Relaxed structures from a DFT study of N on O's site at the threading screw (c-type) dislocation in ZnO (P63mc)

They can include metastable forms and reference structures, such as a clean host or a free molecule. Learned potentials proposed many of the starting structures, and made any amorphous part.

The defect in the dipole's cell (NO335Zn336, charge +1), relaxed in r2SCAN:
672
Lattice="17.7143 -19.567 2.6031 20.9673 19.567 -2.603 0 0 10.4225" pbc="T T T"
O 27.64 12.13 -1.482
O 18 12.157 -1.352
O 24.43 12.139 -1.281
O 16.34 14.986 -1.286
O 21.209 12.142 -1.234
Zn 14.75 10.257 -1.054
O 19.565 14.978 -1.081
O 22.808 14.959 -1.061
Zn 16.394 7.489 -0.856
Zn 27.693 10.25 -0.909
Zn 26.079 7.45 -0.788
Zn 17.988 10.267 -0.774
Zn 16.338 13.048 -0.806
O 21.17 17.764 -0.763
Zn 19.605 7.454 -0.672
Zn 22.848 7.451 -0.651
Zn 21.22 10.252 -0.661
Zn 24.458 10.253 -0.71
Zn 26.08 13.046 -0.69
Zn 17.993 4.658 -0.594
Zn 24.477 4.652 -0.568
Zn 22.833 13.047 -0.566
Zn 19.589 13.058 -0.597
Zn 21.229 4.665 -0.502
Zn 17.925 15.835 -0.424
Zn 21.195 15.833 -0.341
O 35.606 1.85 -0.163
O 5.119 4.647 -0.095
Zn 27.4 -0.832 0.137
Zn 1.863 0.895 0.147
Zn 5.104 0.886 0.12
O 8.3 4.767 0.091
Zn 14.596 -0.888 0.172
Zn 8.307 0.843 0.199
Zn 37.295 0.887 0.235
O 9.767 2.118 0.177
O 32.3 1.815 0.313
O 34.053 4.649 0.297
Zn 34.029 0.848 0.446
O 9.994 7.454 0.415
Zn 16.348 -3.662 0.505
Zn 30.041 -1.33 0.525
Zn 6.724 3.661 0.513
O 11.449 -4.639 0.618
O 11.649 4.641 0.601
O 11.601 10.259 0.563
O 30.905 -4.611 0.724
O 30.83 4.649 0.722
Zn 11.543 1.538 0.753
O 13.218 7.466 0.785
Zn 27.582 -6.631 0.936
Zn 13.129 -3.583 0.854
Zn 9.829 3.915 0.928
Zn 8.281 6.573 0.857
O 29.243 7.448 0.917
O 14.81 10.286 0.928
Zn 29.059 -3.933 0.978
Zn 32.513 3.668 1.044
O 8.269 -4.609 1.097
O 29.341 1.758 1.127
O 13.451 1.99 1.077
O 27.637 4.62 1.147
O 14.841 4.695 1.13
O 16.43 7.477 1.124
O 27.627 10.245 1.069
Zn 11.563 -6.49 1.246
O 9.948 -1.71 1.206
Zn 11.542 6.519 1.215
O 26.029 7.439 1.19
O 18.011 10.304 1.205
O 16.38 13.151 1.17
Zn 30.837 -6.517 1.327
O 19.614 7.449 1.308
O 22.83 7.441 1.33
O 21.214 10.276 1.317
O 24.423 10.273 1.269
O 26.025 13.091 1.291
Zn 9.948 -9.313 1.39
O 5.079 -4.611 1.423
O 18.004 4.612 1.387
O 24.457 4.603 1.414
Zn 30.917 6.51 1.368
Zn 13.14 9.333 1.388
O 19.598 13.114 1.38
O 22.809 13.091 1.412
Zn 9.966 -3.687 1.513
O 32.434 -1.767 1.544
O 21.227 4.617 1.48
Zn 29.3 9.318 1.543
O 17.95 15.933 1.549
Zn 8.344 -6.506 1.621
O 6.692 -1.811 1.595
O 16.37 1.767 1.647
O 26.141 1.772 1.576
Zn 29.324 3.704 1.577
Zn 13.155 3.823 1.649
Zn 14.732 12.134 1.58
O 21.181 15.896 1.636
Zn 31.046 0.928 1.709
O 19.616 1.802 1.721
O 22.877 1.797 1.717
Zn 27.691 6.515 1.705
Zn 14.759 6.583 1.651
Zn 16.365 9.349 1.715
Zn 32.34 -3.784 1.822
O 3.465 -1.809 1.776
O 35.601 -1.771 1.847
Zn 26.057 9.31 1.803
Zn 27.657 12.084 1.757
Zn 17.977 6.518 1.898
Zn 24.457 6.509 1.936
Zn 19.587 9.329 1.9
Zn 22.828 9.321 1.931
Zn 17.95 12.156 1.871
Zn 16.262 14.977 1.913
Zn 6.747 -3.742 2.017
N 31.166 -1.051 2.008
O 21.239 -0.984 2.04
Zn 16.345 3.72 1.982
Zn 26.106 3.711 2.013
Zn 21.215 6.523 1.998
Zn 21.195 12.126 1.995
Zn 24.44 12.123 1.95
O 17.944 -0.996 2.063
O 24.55 -0.991 2.063
O 27.913 -1.019 2.116
O 1.856 0.972 2.13
O 5.122 0.978 2.109
Zn 19.546 14.929 2.148
Zn 3.487 -3.737 2.203
O 14.571 -1.053 2.208
Zn 27.805 0.935 2.199
O 8.352 1.012 2.202
O 37.272 0.977 2.218
Zn 19.596 3.73 2.158
Zn 22.848 3.725 2.162
Zn 22.808 14.912 2.167
O 19.594 -3.753 2.336
O 22.86 -3.748 2.337
Zn 8.249 -0.926 2.284
Zn 11.051 -0.637 2.265
Zn 14.65 0.953 2.272
Zn 17.982 0.944 2.432
Zn 24.52 0.955 2.415
O 33.988 1.017 2.448
O 19.578 -14.921 2.471
O 21.216 -6.524 2.53
O 16.332 -3.755 2.484
O 26.131 -3.735 2.455
Zn 1.855 -0.958 2.54
Zn 5.105 -0.963 2.465
Zn 21.242 0.948 2.451
O 6.749 3.752 2.503
Zn 21.158 17.692 2.456
O 16.315 -14.927 2.591
O 21.209 -12.122 2.608
O 19.591 -9.325 2.634
O 17.972 -6.529 2.596
O 24.474 -6.521 2.623
Zn 37.27 -0.961 2.59
Zn 33.998 -0.945 2.634
O 17.962 -12.134 2.652
O 24.426 -12.082 2.722
O 22.826 -9.304 2.66
O 11.549 1.123 2.701
O 14.723 -12.117 2.849
O 16.355 -9.338 2.761
O 14.728 -6.57 2.812
O 13.08 -3.797 2.842
Zn 16.307 -1.807 2.833
Zn 19.595 -1.828 2.765
Zn 22.881 -1.822 2.762
Zn 26.21 -1.798 2.838
Zn 3.495 1.822 2.838
O 8.351 6.566 2.833
O 26.08 -9.329 2.851
O 27.699 -6.536 2.909
O 29.335 -3.77 2.923
Zn 6.715 1.821 2.927
O 9.952 3.848 2.88
Zn 21.205 -15.892 3.02
O 13.105 -9.317 3.029
Zn 21.223 -4.616 3.025
O 32.47 3.786 3.026
O 9.997 9.319 3.011
Zn 17.975 -15.887 3.066
Zn 17.988 -4.618 3.099
Zn 24.468 -4.604 3.087
Zn 29.635 -1.826 3.132
Zn 35.696 1.818 3.053
Zn 5.102 4.631 3.125
Zn 19.599 -13.084 3.203
Zn 22.811 -13.086 3.237
O 11.482 -12.117 3.157
Zn 19.606 -7.438 3.211
Zn 22.822 -7.419 3.229
O 11.489 -6.505 3.227
Zn 9.821 1.918 3.227
O 11.604 6.494 3.197
Zn 14.754 -15.906 3.273
Zn 16.374 -13.084 3.323
Zn 17.998 -10.271 3.307
Zn 21.209 -10.258 3.26
Zn 16.399 -7.454 3.345
O 30.93 -6.487 3.312
Zn 14.781 -4.668 3.307
Zn 24.404 -10.231 3.377
O 9.883 -9.311 3.369
Zn 26.02 -7.448 3.421
Zn 27.619 -4.63 3.396
Zn 13.196 -1.933 3.401
Zn 8.256 4.68 3.395
O 30.855 6.506 3.35
O 13.211 9.293 3.367
Zn 14.775 -10.251 3.502
O 9.758 -3.837 3.483
Zn 34.16 4.677 3.486
O 29.245 9.312 3.524
Zn 13.159 -13.059 3.586
Zn 27.642 -10.246 3.637
Zn 13.169 -7.442 3.648
O 8.243 -6.547 3.601
Zn 32.578 1.914 3.584
O 13.15 3.587 3.618
O 29.184 3.778 3.556
O 14.795 6.46 3.625
Zn 9.928 7.446 3.633
O 14.825 12.108 3.555
Zn 29.245 -7.439 3.75
O 30.8 1.144 3.692
O 27.622 6.521 3.684
O 16.414 9.289 3.692
O 27.624 12.11 3.736
Zn 11.556 -10.254 3.81
Zn 11.543 -4.615 3.815
O 32.446 -3.517 3.785
O 26.022 9.314 3.782
Zn 11.542 10.258 3.797
O 18.013 12.127 3.849
Zn 11.48 4.637 3.855
Zn 30.92 4.631 3.943
O 18.008 6.465 3.876
O 24.43 6.47 3.916
O 19.616 9.298 3.878
O 22.826 9.304 3.911
O 24.43 12.142 3.93
O 16.409 14.961 3.89
Zn 9.948 -7.449 4.016
Zn 30.815 -4.659 3.955
O 6.662 -3.651 4.007
O 11.341 -1.385 3.969
O 16.383 3.644 3.96
O 26.045 3.634 3.997
O 21.22 6.481 3.975
Zn 13.126 7.436 4.032
O 21.216 12.13 3.975
O 19.605 3.673 4.135
O 22.827 3.667 4.139
Zn 29.302 7.447 4.136
O 19.596 14.953 4.129
O 22.823 14.957 4.149
O 3.44 -3.675 4.183
O 27.629 0.771 4.199
Zn 14.75 10.234 4.163
O 8.161 -0.797 4.265
O 14.635 0.837 4.273
Zn 12.802 1.725 4.329
Zn 29.16 1.97 4.257
Zn 14.7 4.608 4.322
Zn 27.683 10.23 4.31
Zn 8.264 -4.761 4.379
Zn 9.547 -2.141 4.353
O 5.033 -0.884 4.445
O 17.959 0.887 4.409
O 21.22 0.89 4.428
O 24.459 0.874 4.391
Zn 27.656 4.7 4.394
Zn 16.355 7.429 4.351
Zn 26.054 7.46 4.426
Zn 17.977 10.24 4.429
Zn 16.356 13.042 4.376
O 21.199 17.758 4.439
O 1.808 -0.898 4.52
Zn 19.59 7.438 4.535
Zn 21.213 10.241 4.548
Zn 24.447 10.258 4.501
Zn 26.077 13.054 4.522
Zn 5.087 -4.653 4.648
O 33.857 -0.874 4.591
O 37.218 -0.897 4.57
Zn 17.952 4.634 4.619
Zn 24.462 4.637 4.638
Zn 22.836 7.443 4.56
Zn 19.591 13.036 4.611
Zn 22.832 13.046 4.645
O 19.625 -1.873 4.747
O 22.91 -1.875 4.743
Zn 21.214 4.649 4.706
O 16.366 -1.876 4.822
O 26.267 -1.872 4.826
Zn 32.082 -1.839 4.829
Zn 26.11 1.838 4.841
O 3.498 1.865 4.821
Zn 16.264 1.851 4.778
Zn 17.961 15.81 4.782
Zn 6.66 -1.874 4.916
O 6.799 1.856 4.912
Zn 19.582 1.867 4.939
Zn 22.849 1.862 4.942
Zn 21.212 15.829 4.865
O 17.961 -15.822 5.046
O 21.212 -15.823 5
O 21.249 -4.643 5.007
Zn 3.444 -1.882 5.011
Zn 35.557 -1.865 5.021
O 35.637 1.854 5.043
O 17.982 -4.645 5.079
O 24.538 -4.636 5.076
O 29.825 -1.842 5.107
O 5.143 4.635 5.108
O 19.598 -13.04 5.182
O 22.836 -13.031 5.218
O 21.224 -10.234 5.24
O 19.608 -7.439 5.191
O 22.863 -7.424 5.209
Zn 24.563 -0.914 5.235
Zn 27.978 -0.924 5.242
O 10.125 1.878 5.157
O 14.722 -15.824 5.252
O 16.351 -13.038 5.303
O 17.989 -10.255 5.286
O 16.386 -7.48 5.323
O 14.795 -4.766 5.288
Zn 18.003 -0.894 5.279
Zn 21.263 -0.907 5.255
Zn 5.136 0.887 5.336
O 24.461 -10.22 5.353
O 26.114 -7.438 5.396
O 27.818 -4.63 5.366
O 13.328 -2.117 5.375
Zn 14.794 -0.85 5.39
Zn 1.875 0.895 5.358
Zn 8.477 0.882 5.406
Zn 37.311 0.883 5.446
O 8.402 4.645 5.365
Zn 17.964 -17.741 5.491
O 14.735 -10.23 5.482
O 34.122 4.746 5.469
O 13.121 -13.007 5.562
O 13.102 -7.45 5.632
Zn 19.622 -3.676 5.567
Zn 22.873 -3.68 5.56
O 32.584 2.072 5.565
O 10.006 7.437 5.613
Zn 19.601 -14.939 5.702
O 29.359 -7.451 5.727
Zn 16.378 -3.663 5.695
Zn 26.124 -3.657 5.708
Zn 34.091 0.825 5.67
Zn 6.74 3.657 5.742
Zn 16.385 -14.934 5.826
Zn 21.21 -12.112 5.839
O 11.496 -10.252 5.791
Zn 18.005 -6.475 5.821
Zn 21.225 -6.472 5.761
O 11.444 -4.636 5.814
O 11.635 4.637 5.827
O 11.602 10.238 5.775
Zn 18.002 -12.129 5.885
Zn 19.608 -9.293 5.865
Zn 22.818 -9.276 5.895
Zn 24.458 -6.464 5.852
O 31.061 -4.662 5.928
O 30.82 4.637 5.946
Zn 24.403 -12.092 5.965
Zn 16.408 -9.324 5.995
O 9.875 -7.455 6
Zn 29.379 -3.611 6.031
Zn 11.552 -1.536 5.959
O 13.205 7.44 6.009
Zn 14.793 -12.103 6.073
Zn 26.045 -9.297 6.077
Zn 14.817 -6.569 6.062
Zn 27.682 -6.477 6.107
Zn 13.268 -3.914 6.128
Zn 9.957 3.583 6.072
Zn 8.332 6.488 6.051
O 29.236 7.472 6.12
O 14.81 10.257 6.141
Zn 30.892 1.585 6.177
Zn 13.167 -9.315 6.258
O 9.641 -1.987 6.296
O 29.041 1.947 6.273
Zn 32.617 3.898 6.331
O 14.816 4.612 6.295
O 16.412 7.443 6.328
O 27.643 10.29 6.289
Zn 11.563 -12.12 6.394
Zn 11.553 -6.514 6.428
O 8.25 -4.688 6.355
O 13.141 1.712 6.401
O 27.592 4.693 6.375
O 26.017 7.478 6.405
O 18.022 10.256 6.409
O 16.435 13.048 6.359
Zn 11.526 6.489 6.452
O 19.616 7.439 6.515
O 22.828 7.448 6.54
O 21.223 10.27 6.528
O 24.427 10.29 6.48
O 26.045 13.11 6.502
Zn 9.951 -9.325 6.598
Zn 30.86 -6.507 6.587
O 5.082 -4.603 6.629
O 17.998 4.618 6.603
O 24.439 4.619 6.619
Zn 30.906 6.533 6.557
Zn 13.14 9.31 6.597
O 19.618 13.091 6.592
O 22.826 13.095 6.624
Zn 13.122 3.689 6.713
O 21.222 4.623 6.688
O 32.495 -1.746 6.789
O 16.39 1.811 6.776
O 26.084 1.777 6.828
Zn 14.745 6.506 6.825
Zn 29.307 9.341 6.755
Zn 14.748 12.111 6.771
O 18.006 15.906 6.768
O 21.217 15.895 6.845
Zn 8.333 -6.579 6.869
Zn 9.941 -3.82 6.867
O 6.723 -1.767 6.889
O 19.608 1.811 6.922
O 22.848 1.81 6.926
Zn 29.254 3.82 6.878
Zn 27.677 6.579 6.934
Zn 16.364 9.315 6.917
Zn 32.448 -3.742 7.012
O 3.478 -1.804 6.994
O 35.69 -1.808 7.007
Zn 26.069 9.35 7.018
Zn 17.974 6.522 7.107
Zn 24.457 6.522 7.145
Zn 19.604 9.312 7.113
Zn 22.841 9.325 7.142
Zn 17.995 12.091 7.089
Zn 6.748 -3.72 7.217
O 21.236 -0.98 7.239
O 24.5 -0.992 7.222
Zn 16.341 3.74 7.203
Zn 26.08 3.719 7.212
Zn 21.218 6.524 7.207
Zn 21.222 12.117 7.207
Zn 24.464 12.139 7.161
Zn 16.406 14.821 7.156
O 27.836 -1.076 7.256
O 17.971 -0.984 7.268
O 1.869 0.975 7.341
O 5.149 0.991 7.321
Zn 3.496 -3.733 7.419
O 14.744 -1.012 7.391
Zn 27.745 0.914 7.421
O 8.516 1.048 7.442
O 37.282 0.973 7.433
Zn 19.593 3.734 7.36
Zn 22.84 3.732 7.371
Zn 19.604 14.902 7.358
Zn 22.845 14.915 7.379
O 17.938 -17.701 7.474
O 19.609 -3.751 7.548
O 22.867 -3.76 7.542
Zn 8.451 -0.96 7.505
Zn 12.031 0.649 7.464
Zn 14.837 0.925 7.473
Zn 24.467 0.942 7.62
Zn 17.982 0.956 7.626
O 19.591 -14.924 7.683
O 21.224 -6.534 7.739
O 16.35 -3.754 7.686
O 26.128 -3.776 7.688
Zn 5.119 -0.949 7.689
Zn 31.355 -0.576 7.674
Zn 21.223 0.949 7.656
O 34.019 0.968 7.677
O 6.76 3.749 7.722
Zn 21.222 17.685 7.677
O 16.336 -14.919 7.807
O 21.222 -12.132 7.819
O 19.599 -9.33 7.845
O 17.982 -6.531 7.802
O 24.469 -6.542 7.83
Zn 1.87 -0.955 7.753
Zn 34.161 -0.978 7.81
Zn 37.317 -0.964 7.799
O 17.975 -12.132 7.864
O 24.461 -12.136 7.94
O 22.838 -9.328 7.872
O 11.548 -1.114 7.902
O 16.37 -9.327 7.973
O 14.749 -6.56 8.04
O 29.356 -3.915 8.004
Zn 19.608 -1.826 7.978
Zn 22.858 -1.833 7.963
Zn 26.087 -1.828 8
Zn 3.514 1.826 8.044
O 8.36 6.564 8.026
O 14.754 -12.08 8.052
O 26.078 -9.36 8.052
O 27.695 -6.608 8.076
O 13.143 -3.845 8.081
Zn 16.385 -1.823 8.106
O 30.848 1.156 8.149
Zn 6.789 1.803 8.078
O 10.009 3.795 8.061
Zn 21.22 -15.893 8.229
O 13.109 -9.307 8.239
Zn 21.232 -4.626 8.236
O 9.984 9.303 8.223
Zn 17.987 -15.888 8.278
Zn 18.006 -4.624 8.3
Zn 24.456 -4.631 8.315
Zn 35.71 1.82 8.272
O 32.49 3.786 8.293
Zn 5.111 4.615 8.347
Zn 19.608 -13.087 8.415
O 11.489 -12.102 8.377
Zn 19.613 -7.443 8.422
Zn 22.825 -7.441 8.441
O 11.49 -6.487 8.413
Zn 29.06 -2.054 8.407
Zn 13.275 -1.914 8.419
O 11.604 6.503 8.434
Zn 14.763 -15.896 8.464
Zn 16.384 -13.077 8.534
Zn 22.823 -13.099 8.451
Zn 18.007 -10.271 8.522
Zn 21.214 -10.268 8.472
Zn 8.312 4.665 8.533
O 30.847 6.501 8.538
Zn 24.417 -10.274 8.58
O 9.887 -9.283 8.58
Zn 16.419 -7.452 8.572
Zn 26.018 -7.479 8.615
O 30.925 -6.509 8.567
Zn 14.844 -4.671 8.593
Zn 27.639 -4.714 8.564
Zn 9.892 1.931 8.623
O 13.215 9.308 8.578
Zn 14.787 -10.224 8.719
Zn 32.577 1.895 8.746
O 13.328 3.837 8.683
Zn 34.192 4.678 8.749
O 29.248 9.308 8.734
Zn 13.197 -12.99 8.807
Zn 27.642 -10.268 8.842
Zn 13.17 -7.43 8.849
O 8.297 -6.451 8.845
O 9.945 -3.58 8.837
O 29.252 3.638 8.847
O 14.846 6.549 8.806
O 14.816 12.135 8.754
O 27.649 6.486 8.91
Zn 9.922 7.433 8.854
O 16.425 9.336 8.897
Zn 11.556 -10.233 9.024
Zn 29.237 -7.458 8.966
O 32.606 -3.781 8.977
Zn 11.547 4.615 9.026
O 26.036 9.31 8.996
Zn 11.533 10.231 9.006
Zn 11.616 -4.629 9.067
Zn 30.826 -4.634 9.148
O 18.022 6.486 9.089
O 24.44 6.481 9.126
O 19.618 9.315 9.094
O 22.829 9.311 9.122
Zn 9.968 -7.426 9.249
O 6.705 -3.643 9.196
O 30.851 -1.5 9.224
O 11.744 1.382 9.177
O 16.418 3.651 9.194
O 26.053 3.657 9.193
Zn 30.93 4.65 9.172
O 21.229 6.493 9.187
Zn 13.143 7.447 9.224
O 19.629 3.68 9.341
O 3.477 -3.673 9.398
O 27.703 0.795 9.428
O 22.84 3.686 9.35
Zn 29.313 7.449 9.362
Zn 8.397 -4.601 9.546
O 8.464 -0.842 9.506
O 14.914 0.794 9.455
Zn 29.438 1.792 9.548
Zn 6.736 -7.421 9.566
Zn 10.313 -1.722 9.557
O 18.037 0.879 9.607
O 21.241 0.894 9.637
O 24.462 0.894 9.603
Zn 13.536 2.141 9.554
Zn 27.708 4.646 9.596
Zn 14.822 4.76 9.577
O 1.863 -0.9 9.734
O 5.13 -0.893 9.668
O 34.077 -0.894 9.796
O 37.295 -0.896 9.781
Zn 5.141 -4.633 9.862
Zn 32.575 -2.09 9.921
O 22.782 -1.887 9.946
Zn 6.835 -1.852 10.019
O 19.555 -1.877 9.961
O 25.904 -1.9 9.975
O 3.478 1.868 10.027
Zn 26.124 1.874 10.008
O 16.27 -1.863 10.092
O 6.73 1.872 10.068
Zn 16.42 1.871 10.095
O 21.215 -15.82 10.209
O 21.201 -4.655 10.217
Zn 3.516 -1.874 10.215
Zn 19.624 1.884 10.16
Zn 22.853 1.889 10.155
O 17.962 -15.822 10.259
O 24.449 -4.672 10.293
O 17.937 -4.645 10.284
O 28.611 -2.34 10.289
Zn 35.704 -1.909 10.29
O 19.587 -13.038 10.394
O 22.825 -13.049 10.429
O 19.578 -7.441 10.403
O 22.824 -7.444 10.42
O 12.941 -1.882 10.351
O 14.715 -15.828 10.451
O 16.342 -13.037 10.515
O 17.965 -10.244 10.501
O 21.204 -10.243 10.451
O 16.338 -7.441 10.548
O 27.596 -4.86 10.538
Zn 17.935 -0.891 10.5
Zn 21.173 -0.895 10.479
Zn 24.344 -0.866 10.504
O 24.428 -10.257 10.556
O 26.031 -7.527 10.593
O 14.679 -4.649 10.564
Zn 17.975 -17.74 10.703
O 14.724 -10.228 10.697
O 13.12 -13.018 10.785
O 13.082 -7.443 10.83
Zn 19.583 -3.681 10.778
Zn 22.817 -3.685 10.777
Zn 19.603 -14.938 10.913
Zn 26.046 -3.675 10.879
Zn 16.382 -14.935 11.03
O 11.491 -10.249 11.003
O 29.319 -7.475 10.951
Zn 17.982 -6.471 11.04
Zn 21.199 -6.48 10.973
Zn 17.992 -12.122 11.095
Zn 21.205 -12.121 11.051
Zn 19.594 -9.295 11.078
Zn 22.803 -9.294 11.103
Zn 24.422 -6.491 11.062
Zn 24.401 -12.127 11.166
Zn 16.387 -9.296 11.208
O 9.883 -7.441 11.226
Zn 14.791 -12.097 11.294
Zn 26.009 -9.363 11.294
Zn 14.757 -6.489 11.259
Zn 13.16 -9.3 11.472
Zn 11.555 -12.118 11.6
O 17.927 -17.7 12.685
